Relaxed structures: I4/mcm Ta2Si(112) on Fm-3m NiSi2(111)

2 cells of Ta2Si(112) on 7 of NiSi2(111), with [3-1-1] along [2-31]; the film is strained by +0.1% and +0.0% in the plane and +0.1% along its normal. The learned potential PET-MAD placed the film on the substrate, for up to three pairs of terminations. DFT then relaxed up to 6 Å on each side of the interface, with the rest of the substrate held and the rest of the film rigid, and the same atoms of each slab alone.

The interface (28 Ni, 80 Si and 48 Ta atoms), relaxed in r2SCAN+rVV10:
156
Lattice="-1.9002 9.8737 0 -7.6007 -6.5824 0 0 0 38.4" pbc="T T F"
Si -7.604 -4.384 7.166
Si -5.704 -1.093 7.166
Si -1.903 -1.093 7.166
Si -7.604 2.198 7.166
Si -3.803 2.198 7.166
Si -5.704 5.489 7.166
Si -1.903 5.489 7.166
Ni -5.704 -3.287 7.926
Ni -7.604 0.004 7.926
Ni -3.804 0.004 7.926
Ni -0.004 0.004 7.926
Ni -5.704 3.296 7.926
Ni -1.904 3.296 7.926
Ni -3.804 6.587 7.926
Si -7.604 -2.189 8.646
Si -3.804 -2.189 8.646
Si -5.704 1.102 8.646
Si -1.903 1.102 8.646
Si -7.604 4.393 8.646
Si -3.804 4.393 8.646
Si -1.903 7.684 8.646
Si -5.703 -3.29 10.213
Si -7.603 0.001 10.213
Si -3.803 0.001 10.213
Si -0.003 0.001 10.213
Si -5.703 3.292 10.213
Si -1.903 3.292 10.213
Si -3.803 6.584 10.213
Ni -7.604 -2.193 11.01
Ni -3.803 -2.193 11.01
Ni -5.703 1.099 11.01
Ni -1.903 1.099 11.01
Ni -7.604 4.39 11.01
Ni -3.803 4.39 11.01
Ni -1.903 7.681 11.01
Si -7.603 -4.387 11.76
Si -5.703 -1.096 11.76
Si -1.902 -1.096 11.76
Si -7.603 2.196 11.76
Si -3.802 2.196 11.76
Si -5.703 5.487 11.76
Si -1.902 5.487 11.76
Si -7.627 -2.2 13.312
Si -3.785 -2.228 13.333
Si -5.692 1.109 13.342
Si -1.898 1.094 13.333
Si -7.597 4.398 13.327
Si -3.789 4.398 13.323
Si -1.865 7.692 13.313
Ni -5.73 -1.14 14.03
Ni -7.614 -4.387 14.067
Ni -1.851 -1.138 14.059
Ni -7.57 2.232 14.121
Ni -3.782 2.227 14.105
Ni -5.686 5.441 14.104
Ni -1.898 5.514 14.084
Si -3.782 -0.014 14.721
Si -7.601 -6.557 14.944
Si -5.676 -3.333 14.875
Si -7.599 0.031 14.852
Si -1.89 3.331 14.898
Si -3.83 6.543 14.95
Si -5.64 3.266 15.059
Si -5.726 -1.109 16.34
Si -7.584 -4.338 16.382
Si -1.909 -1.096 16.394
Si -7.564 2.367 16.448
Si -1.915 5.573 16.436
Si -5.724 5.34 16.5
Si -3.713 2.242 16.569
Ni -3.845 -0.039 16.896
Ni -5.644 -3.324 17.14
Ni -7.6 0.125 17.1
Ni -1.803 3.466 17.161
Ni -0.042 0.108 17.265
Ni -3.905 6.453 17.268
Ni -5.585 3.209 17.436
Si -7.406 -2.006 17.866
Si -2.193 7.655 17.898
Si -3.742 -2.168 17.991
Si -5.661 0.939 18.072
Si -1.684 1.502 18.172
Si -3.597 4.255 18.394
Si -6.525 -4.783 18.748
Ta -7.863 2.051 18.986
Ta -3.543 0.093 19.28
Ta -5.775 5.386 19.341
Ta -0.903 3.77 19.938
Ta -3.58 7.768 20.232
Si -4.33 -2.055 20.349
Ta -6.433 -0.469 20.281
Ta -5.392 2.361 20.335
Si -1.399 6.331 20.26
Ta -0.685 0.622 20.421
Si -2.825 2.193 20.437
Si -7.489 3.906 20.579
Ta -3.354 4.685 21.067
Ta -6.177 -3.56 21.228
Ta -3.434 0.093 21.944
Ta -8.208 1.752 21.854
Si -2.562 6.743 22.514
Si -6.842 -5.651 22.623
Si -5.411 -1.492 22.582
Ta -8.05 -1.365 22.579
Ta -1.383 2.501 22.632
Si -4.001 2.586 22.578
Ta -6.074 4.169 22.64
Ta -5.172 6.831 22.57
Ta -1.135 -0.696 23.322
Ta -5.919 0.967 23.307
Ta -3.229 4.643 24.008
Ta -6.095 -3.585 24.068
Ta -3.964 -1.223 24.784
Si -6.592 -1.111 24.779
Ta -8.715 0.422 24.784
Si -0.427 1.363 24.789
Ta -3.057 1.473 24.784
Si -5.178 3.008 24.789
Ta -7.808 3.119 24.784
Si -3.741 7.117 24.779
Ta -0.918 3.849 25.5
Ta -5.669 5.494 25.5
Ta -1.118 -0.715 26.253
Ta -5.868 0.931 26.253
Ta -6.565 -4.895 26.948
Si -1.603 1.759 26.946
Ta -3.715 3.333 26.948
Si -6.354 3.405 26.946
Ta -5.657 -2.271 26.95
Si -3.023 -2.339 26.952
Si -7.773 -0.694 26.952
Ta -2.807 5.957 26.95
Ta -3.551 0.142 27.662
Ta -8.302 1.787 27.662
Ta -0.783 3.787 28.375
Ta -5.534 5.433 28.375
Si -4.23 -1.96 29.094
Ta -6.335 -0.401 29.132
Ta -0.654 0.637 29.131
Si -2.784 2.211 29.093
Ta -5.404 2.283 29.131
Si -7.535 3.856 29.093
Si -1.38 6.268 29.094
Ta -3.485 7.827 29.132
Ta -6.09 -3.589 29.92
Ta -3.24 4.639 29.92
Ta -3.351 0.071 30.46
Ta -8.102 1.716 30.46
Ta -7.908 -1.541 31.086
Ta -1.178 2.505 31.084
Ta -5.928 4.151 31.084
Ta -5.058 6.687 31.086
Si -6.681 -5.732 31.354
Si -5.233 -1.539 31.354
Si -3.831 2.496 31.354
Si -2.383 6.689 31.354

The strained slab of I4/mcm Ta2Si(112) alone (24 Si and 48 Ta atoms), relaxed in r2SCAN+rVV10:
72
Lattice="-1.9002 9.8737 0 -7.6007 -6.5824 0 0 0 25.6" pbc="T T F"
Ta -3.401 0.062 6.734
Ta -8.151 1.708 6.734
Ta -0.746 3.75 7.578
Ta -5.497 5.395 7.578
Si -4.291 -2.014 7.747
Si -2.819 2.245 7.748
Si -7.569 3.891 7.748
Si -1.441 6.214 7.747
Ta -6.394 -0.395 7.916
Ta -0.724 0.627 7.918
Ta -5.474 2.272 7.918
Ta -3.544 7.833 7.916
Ta -6.098 -3.611 8.687
Ta -3.248 4.617 8.687
Ta -3.419 0.069 9.364
Ta -8.169 1.714 9.364
Si -6.843 -5.693 10.071
Si -5.391 -1.516 10.073
Ta -8.038 -1.421 10.104
Si -3.992 2.535 10.071
Ta -1.381 2.451 10.108
Ta -6.131 4.096 10.108
Si -2.541 6.712 10.073
Ta -5.188 6.807 10.104
Ta -1.144 -0.719 10.817
Ta -5.894 0.926 10.817
Ta -6.053 -3.631 11.539
Ta -3.203 4.597 11.539
Ta -3.928 -1.262 12.283
Si -6.555 -1.15 12.278
Ta -8.678 0.383 12.283
Si -0.391 1.324 12.289
Ta -3.021 1.434 12.283
Si -5.141 2.97 12.289
Ta -7.771 3.08 12.283
Si -3.705 7.078 12.278
Ta -0.882 3.81 12.999
Ta -5.632 5.455 12.999
Ta -1.081 -0.753 13.753
Ta -5.832 0.892 13.753
Ta -6.529 -4.934 14.447
Ta -5.621 -2.31 14.449
Si -1.567 1.721 14.445
Ta -3.678 3.295 14.447
Si -6.317 3.366 14.445
Ta -2.77 5.918 14.449
Si -2.986 -2.378 14.451
Si -7.737 -0.732 14.451
Ta -3.515 0.103 15.161
Ta -8.265 1.749 15.161
Ta -0.747 3.749 15.875
Ta -5.497 5.394 15.875
Si -4.194 -1.998 16.593
Ta -6.299 -0.44 16.631
Ta -0.617 0.599 16.63
Ta -5.368 2.244 16.63
Si -2.748 2.172 16.592
Si -7.498 3.817 16.592
Si -1.344 6.23 16.593
Ta -3.448 7.788 16.631
Ta -6.054 -3.628 17.419
Ta -3.204 4.6 17.419
Ta -3.315 0.032 17.959
Ta -8.066 1.678 17.959
Ta -7.871 -1.58 18.585
Ta -1.142 2.467 18.583
Ta -5.892 4.112 18.583
Ta -5.021 6.648 18.585
Si -5.196 -1.577 18.852
Si -3.795 2.458 18.853
Si -8.545 4.103 18.853
Si -2.346 6.651 18.852

The interface (28 Ni, 80 Si and 48 Ta atoms), relaxed in r2SCAN+rVV10:
156
Lattice="-1.9002 9.8737 0 -7.6007 -6.5824 0 0 0 38.4" pbc="T T F"
Si -7.604 -4.384 7.169
Si -5.704 -1.093 7.169
Si -1.903 -1.093 7.169
Si -7.604 2.198 7.169
Si -3.803 2.198 7.169
Si -5.704 5.489 7.169
Si -1.903 5.489 7.169
Ni -5.704 -3.287 7.929
Ni -7.604 0.004 7.929
Ni -3.804 0.004 7.929
Ni -0.004 0.004 7.929
Ni -5.704 3.296 7.929
Ni -1.904 3.296 7.929
Ni -3.804 6.587 7.929
Si -7.604 -2.189 8.649
Si -3.804 -2.189 8.649
Si -5.704 1.102 8.649
Si -1.903 1.102 8.649
Si -7.604 4.393 8.649
Si -3.804 4.393 8.649
Si -1.903 7.684 8.649
Si -5.703 -3.29 10.217
Si -7.603 0.001 10.217
Si -3.803 0.001 10.217
Si -0.003 0.001 10.217
Si -5.703 3.292 10.217
Si -1.903 3.292 10.217
Si -3.803 6.584 10.217
Ni -7.604 -2.193 11.014
Ni -3.803 -2.193 11.014
Ni -5.703 1.099 11.014
Ni -1.903 1.099 11.014
Ni -7.604 4.39 11.014
Ni -3.803 4.39 11.014
Ni -1.903 7.681 11.014
Si -7.603 -4.387 11.763
Si -5.703 -1.096 11.763
Si -1.902 -1.096 11.763
Si -7.603 2.196 11.763
Si -3.802 2.196 11.763
Si -5.703 5.487 11.763
Si -1.902 5.487 11.763
Si -7.592 -2.201 13.331
Si -3.8 -2.192 13.322
Si -5.699 1.077 13.345
Si -1.885 1.103 13.317
Si -7.617 4.392 13.336
Si -3.807 4.366 13.333
Si -1.924 7.69 13.328
Ni -1.911 5.47 14.037
Ni -7.596 -4.372 14.104
Ni -5.676 -1.133 14.106
Ni -1.913 -1.071 14.092
Ni -7.637 2.188 14.073
Ni -3.777 2.156 14.082
Ni -5.707 5.491 14.074
Si -7.585 -0.036 14.832
Si -5.694 3.275 14.787
Si -3.815 6.607 14.834
Si -0.033 0.044 14.922
Si -1.893 3.278 14.94
Si -5.711 -3.324 14.991
Si -3.813 -0.027 14.992
Si -1.93 5.499 16.32
Si -7.64 2.204 16.411
Si -3.782 2.153 16.448
Si -5.709 5.498 16.437
Si -5.713 -1.203 16.481
Si -1.946 -1.047 16.473
Si -7.619 -4.312 16.558
Ni -5.716 3.275 16.989
Ni -7.573 -0.014 17.059
Ni -3.778 6.632 17.071
Ni -0.088 0.076 17.185
Ni -1.972 3.37 17.246
Ni -5.638 -3.377 17.303
Ni -3.847 -0.046 17.326
Si -5.698 1.163 17.895
Si -7.597 4.224 17.944
Si -3.915 4.466 17.9
Si -1.825 7.785 17.85
Si -3.672 -2.312 18.238
Si -2.011 1.25 18.251
Si -8.578 -1.492 18.563
Ta -5.94 -1.303 19.229
Ta -3.144 6.691 19.706
Si -7.732 -3.103 20.058
Si -1.748 -0.669 20.089
Ta -3.859 0.851 20.112
Si -6.537 1.094 20.123
Ta -8.685 2.644 20.084
Ta -2.742 3.536 20.079
Si -5.028 4.982 20.101
Ta -5.666 -4.533 20.207
Ta -3.649 -2.3 20.886
Ta -8.317 -0.632 20.989
Ta -0.894 1.403 21.472
Ta -5.657 3.041 21.619
Ta -6.393 -2.751 22.327
Si -2.847 -0.214 22.28
Ta -5.496 -0.076 22.298
Si -7.632 1.476 22.314
Si -1.41 3.851 22.312
Ta -3.575 5.384 22.317
Si -6.168 5.523 22.359
Ta -2.648 8.096 22.353
Ta -3.349 2.248 23.015
Ta -8.139 3.923 23.031
Ta -3.536 -2.276 23.791
Ta -8.305 -0.63 23.8
Si -5.467 -3.913 24.501
Ta -8.081 -3.812 24.511
Ta -1.438 0.09 24.486
Si -4.059 0.198 24.491
Ta -6.185 1.728 24.5
Si -8.803 1.852 24.509
Si -2.617 4.297 24.5
Ta -5.237 4.41 24.526
Ta -5.99 -1.447 25.233
Ta -3.139 6.781 25.233
Ta -3.324 2.261 25.987
Ta -8.074 3.907 25.987
Si -6.663 -3.499 26.691
Ta -3.12 -0.969 26.676
Si -5.241 0.606 26.687
Ta -7.871 0.677 26.676
Si -3.813 4.729 26.691
Ta -1.173 4.657 26.678
Ta -5.923 6.303 26.678
Si -2.391 8.834 26.687
Ta -1.009 1.447 27.36
Ta -5.759 3.092 27.36
Ta -5.86 -1.478 28.154
Ta -3.009 6.75 28.154
Si -7.857 -3.075 28.832
Si -1.692 -0.636 28.835
Si -6.443 1.009 28.835
Si -5.006 5.153 28.832
Ta -5.697 -4.635 28.854
Ta -3.779 0.904 28.858
Ta -8.53 2.55 28.858
Ta -2.847 3.593 28.854
Ta -3.577 -2.271 29.684
Ta -8.327 -0.625 29.684
Ta -0.897 1.412 30.254
Ta -5.648 3.058 30.254
Ta -5.319 -0.171 30.849
Ta -2.469 8.057 30.849
Ta -6.256 -2.843 30.851
Ta -3.405 5.385 30.851
Si -2.739 -0.284 31.225
Si -7.49 1.361 31.225
Si -1.304 3.886 31.23
Si -6.055 5.531 31.23
Ta -3.308 2.241 31.358
Ta -8.059 3.887 31.358

The strained slab of I4/mcm Ta2Si(112) alone (24 Si and 48 Ta atoms), relaxed in r2SCAN+rVV10:
72
Lattice="-1.9002 9.8737 0 -7.6007 -6.5824 0 0 0 25.6" pbc="T T F"
Si -7.871 -3.128 7.134
Ta -5.876 -1.489 7.058
Si -1.681 -0.614 7.137
Si -6.431 1.032 7.136
Si -5.021 5.101 7.135
Ta -3.026 6.739 7.058
Ta -5.785 -4.639 7.494
Ta -3.857 0.934 7.499
Ta -8.608 2.576 7.496
Ta -2.933 3.592 7.492
Ta -3.525 -2.304 8.07
Ta -8.275 -0.659 8.07
Ta -0.899 1.394 8.66
Ta -5.65 3.04 8.66
Ta -6.394 -2.841 9.517
Si -2.803 -0.232 9.525
Ta -5.449 -0.109 9.519
Si -7.553 1.414 9.524
Si -1.388 3.849 9.524
Ta -3.544 5.388 9.518
Si -6.138 5.495 9.524
Ta -2.599 8.12 9.519
Ta -3.363 2.247 10.228
Ta -8.113 3.893 10.228
Ta -3.509 -2.307 10.997
Ta -8.259 -0.662 10.997
Si -5.431 -3.951 11.699
Ta -8.048 -3.842 11.709
Ta -1.381 0.06 11.707
Si -4.009 0.172 11.704
Ta -6.132 1.706 11.707
Si -8.759 1.818 11.704
Si -2.58 4.277 11.699
Ta -5.198 4.386 11.71
Ta -5.95 -1.476 12.428
Ta -3.099 6.752 12.428
Ta -3.284 2.233 13.181
Ta -8.034 3.878 13.181
Si -6.623 -3.528 13.885
Ta -3.08 -0.997 13.87
Ta -7.831 0.648 13.87
Si -5.201 0.578 13.881
Ta -1.133 4.629 13.872
Si -3.773 4.7 13.885
Ta -5.883 6.274 13.872
Si -2.351 8.805 13.881
Ta -0.969 1.418 14.555
Ta -5.719 3.064 14.555
Ta -5.82 -1.506 15.348
Ta -2.969 6.722 15.348
Ta -5.657 -4.664 16.049
Si -7.817 -3.104 16.027
Si -1.652 -0.665 16.03
Si -6.403 0.981 16.03
Ta -2.807 3.564 16.049
Si -4.966 5.124 16.027
Ta -3.739 0.876 16.052
Ta -8.49 2.521 16.052
Ta -3.537 -2.299 16.878
Ta -8.287 -0.654 16.878
Ta -0.857 1.383 17.449
Ta -5.608 3.029 17.449
Ta -6.216 -2.872 18.046
Ta -5.279 -0.2 18.043
Ta -3.366 5.356 18.046
Ta -2.429 8.028 18.043
Si -2.699 -0.313 18.419
Si -7.45 1.333 18.419
Si -1.264 3.857 18.424
Si -6.015 5.503 18.424
Ta -3.268 2.212 18.552
Ta -8.019 3.858 18.552

The interface (28 Ni, 80 Si and 48 Ta atoms), relaxed in r2SCAN+rVV10:
156
Lattice="-1.9002 9.8737 0 -7.6007 -6.5824 0 0 0 38.4" pbc="T T F"
Si -7.604 -4.384 6.95
Si -5.704 -1.093 6.95
Si -1.903 -1.093 6.95
Si -7.604 2.198 6.95
Si -3.803 2.198 6.95
Si -5.704 5.489 6.95
Si -1.903 5.489 6.95
Ni -5.704 -3.287 7.71
Ni -7.604 0.004 7.71
Ni -3.804 0.004 7.71
Ni -0.004 0.004 7.71
Ni -5.704 3.296 7.71
Ni -1.904 3.296 7.71
Ni -3.804 6.587 7.71
Si -7.604 -2.189 8.43
Si -3.804 -2.189 8.43
Si -5.704 1.102 8.43
Si -1.903 1.102 8.43
Si -7.604 4.393 8.43
Si -3.804 4.393 8.43
Si -1.903 7.684 8.43
Si -5.703 -3.29 9.998
Si -7.603 0.001 9.998
Si -3.803 0.001 9.998
Si -0.003 0.001 9.998
Si -5.703 3.292 9.998
Si -1.903 3.292 9.998
Si -3.803 6.584 9.998
Ni -7.604 -2.193 10.794
Ni -3.803 -2.193 10.794
Ni -5.703 1.099 10.794
Ni -1.903 1.099 10.794
Ni -7.604 4.39 10.794
Ni -3.803 4.39 10.794
Ni -1.903 7.681 10.794
Si -7.603 -4.387 11.544
Si -5.703 -1.096 11.544
Si -1.902 -1.096 11.544
Si -7.603 2.196 11.544
Si -3.802 2.196 11.544
Si -5.703 5.487 11.544
Si -1.902 5.487 11.544
Si -7.621 -2.213 13.11
Si -3.786 -2.204 13.094
Si -5.716 1.103 13.093
Si -1.922 1.088 13.101
Si -7.622 4.399 13.114
Si -3.815 4.376 13.091
Si -1.915 7.679 13.124
Ni -5.684 -1.111 13.791
Ni -7.646 -4.404 13.925
Ni -1.915 -1.087 13.916
Ni -7.612 2.215 13.891
Ni -3.821 2.179 13.852
Ni -5.696 5.471 13.869
Ni -1.933 5.465 13.889
Si -5.705 -3.294 14.585
Si -7.577 -0.027 14.575
Si -3.835 0.007 14.69
Si -5.677 3.286 14.712
Si -1.961 3.254 14.708
Si -3.824 6.582 14.702
Si -1.916 9.856 14.739
Si -5.696 -1.11 16.098
Si -7.558 2.205 16.2
Si -3.856 2.161 16.208
Si -1.957 5.404 16.214
Si -5.678 5.487 16.21
Si -7.672 -4.446 16.28
Si -1.958 -1.061 16.277
Ni -5.742 -3.328 16.825
Ni -7.546 -0.066 16.811
Ni -3.869 0.003 16.986
Ni -1.99 3.227 17.045
Ni -5.653 3.278 17.017
Ni -3.869 6.646 17.049
Ni -9.49 3.248 17.145
Si -1.784 7.539 17.406
Si -7.541 -2.273 17.642
Si -7.547 4.458 17.613
Si -4.036 -2.142 17.746
Si -1.972 0.989 17.791
Si -3.775 4.567 18.057
Si -6.405 1.446 18.394
Ta -3.939 2.181 19.186
Si -4.956 -0.23 19.268
Si -1.551 3.484 19.403
Si -4.714 6.588 19.442
Ta -7.86 -0.658 19.542
Si -8.522 3.416 19.528
Ta -5.996 4.118 19.662
Ta -2.338 7.704 19.76
Ta -5.256 -2.593 20.121
Ta -1.385 0.827 20.319
Ta -7.021 1.743 20.931
Ta -3.173 5.018 20.876
Si -2.757 2.58 21.594
Si -5.583 5.797 21.649
Ta -6.089 -5.097 21.729
Ta -7.957 -2.958 21.681
Ta -2.317 -1.827 21.722
Si -6.478 -0.755 21.658
Ta -4.09 0.349 21.675
Si -1.762 9.142 21.755
Ta -5.129 3.306 22.366
Ta -1.337 6.621 22.416
Ta -5.074 -2.412 23.134
Ta -1.302 0.951 23.145
Si -7.459 -1.578 23.843
Ta -6.041 0.628 23.845
Si -3.668 1.722 23.849
Ta -4.131 6.076 23.82
Ta -7.919 2.775 23.867
Ta -2.255 3.932 23.852
Si -6.51 4.987 23.861
Si -2.728 8.304 23.871
Ta -7.019 -4.06 24.575
Ta -3.219 -0.769 24.575
Ta -8.868 0.068 25.328
Ta -5.067 3.36 25.328
Ta -4.155 -3.478 26.043
Ta -6.037 -1.345 26.043
Ta -0.355 -0.187 26.043
Si -4.627 0.878 26.048
Ta -2.237 1.946 26.043
Si -7.466 4.176 26.038
Si -0.826 4.169 26.048
Si -3.666 7.467 26.038
Ta -7.034 1.676 26.705
Ta -3.234 4.967 26.705
Ta -6.933 -4.002 27.53
Ta -3.132 -0.711 27.53
Ta -7.929 -0.988 28.209
Si -5.539 0.05 28.216
Ta -4.129 2.303 28.209
Si -1.738 3.341 28.216
Si -8.424 3.385 28.217
Ta -5.991 4.455 28.21
Si -4.624 6.676 28.217
Ta -2.19 7.746 28.21
Ta -5.122 -2.43 28.936
Ta -1.321 0.861 28.936
Ta -6.962 1.734 29.558
Ta -3.162 5.026 29.558
Ta -5.991 -5.034 30.35
Ta -7.824 -2.921 30.355
Ta -2.19 -1.742 30.35
Ta -4.023 0.37 30.355
Si -6.497 -0.626 30.558
Si -9.229 2.535 30.561
Si -2.697 2.665 30.558
Si -5.428 5.827 30.561
Ta -5.192 3.272 30.733
Ta -1.392 6.563 30.733
Ta -5.138 -2.445 31.578
Ta -1.338 0.846 31.578

The strained slab of I4/mcm Ta2Si(112) alone (24 Si and 48 Ta atoms), relaxed in r2SCAN+rVV10:
72
Lattice="-1.9002 9.8737 0 -7.6007 -6.5824 0 0 0 25.6" pbc="T T F"
Si -5.666 -0.036 6.703
Si -8.575 3.332 6.69
Si -1.865 3.255 6.703
Si -4.775 6.623 6.69
Ta -8.134 -1.009 6.993
Ta -4.334 2.283 6.993
Ta -6.096 4.328 6.977
Ta -2.295 7.619 6.977
Ta -5.238 -2.484 7.634
Ta -1.438 0.807 7.634
Ta -7.054 1.711 8.095
Ta -3.254 5.002 8.094
Ta -6.065 -5.095 8.927
Ta -7.926 -2.929 8.935
Ta -2.265 -1.803 8.927
Ta -4.126 0.362 8.935
Si -6.531 -0.696 8.98
Si -2.731 2.595 8.98
Si -5.559 5.846 8.977
Si -1.759 9.138 8.977
Ta -5.192 3.308 9.68
Ta -1.392 6.599 9.68
Ta -5.104 -2.368 10.433
Ta -1.304 0.923 10.433
Si -7.501 -1.564 11.137
Ta -6.099 0.656 11.132
Si -3.7 1.727 11.137
Ta -7.959 2.8 11.127
Ta -2.299 3.947 11.132
Si -6.555 5.013 11.138
Ta -4.159 6.092 11.127
Si -2.754 8.305 11.138
Ta -7.049 -4.041 11.853
Ta -3.248 -0.75 11.853
Ta -5.097 3.378 12.607
Ta -1.296 6.67 12.607
Ta -4.184 -3.46 13.321
Ta -6.066 -1.326 13.321
Ta -0.384 -0.168 13.321
Si -4.656 0.897 13.326
Ta -2.266 1.965 13.321
Si -7.496 4.195 13.316
Si -0.856 4.188 13.326
Si -3.695 7.486 13.316
Ta -7.064 1.695 13.983
Ta -3.263 4.986 13.983
Ta -6.962 -3.983 14.808
Ta -3.161 -0.692 14.808
Ta -7.958 -0.969 15.487
Si -5.568 0.069 15.495
Ta -4.158 2.322 15.487
Si -8.453 3.403 15.495
Si -1.768 3.36 15.495
Ta -6.02 4.474 15.488
Si -4.653 6.695 15.495
Ta -2.22 7.765 15.488
Ta -5.151 -2.411 16.214
Ta -1.351 0.88 16.214
Ta -6.991 1.753 16.836
Ta -3.191 5.045 16.836
Ta -6.02 -5.015 17.628
Ta -7.853 -2.902 17.633
Ta -2.22 -1.724 17.628
Ta -4.053 0.389 17.633
Si -6.527 -0.607 17.836
Si -9.258 2.554 17.838
Si -2.726 2.684 17.836
Si -5.458 5.846 17.838
Ta -5.222 3.291 18.011
Ta -1.421 6.582 18.011
Ta -5.167 -2.426 18.856
Ta -1.367 0.865 18.856
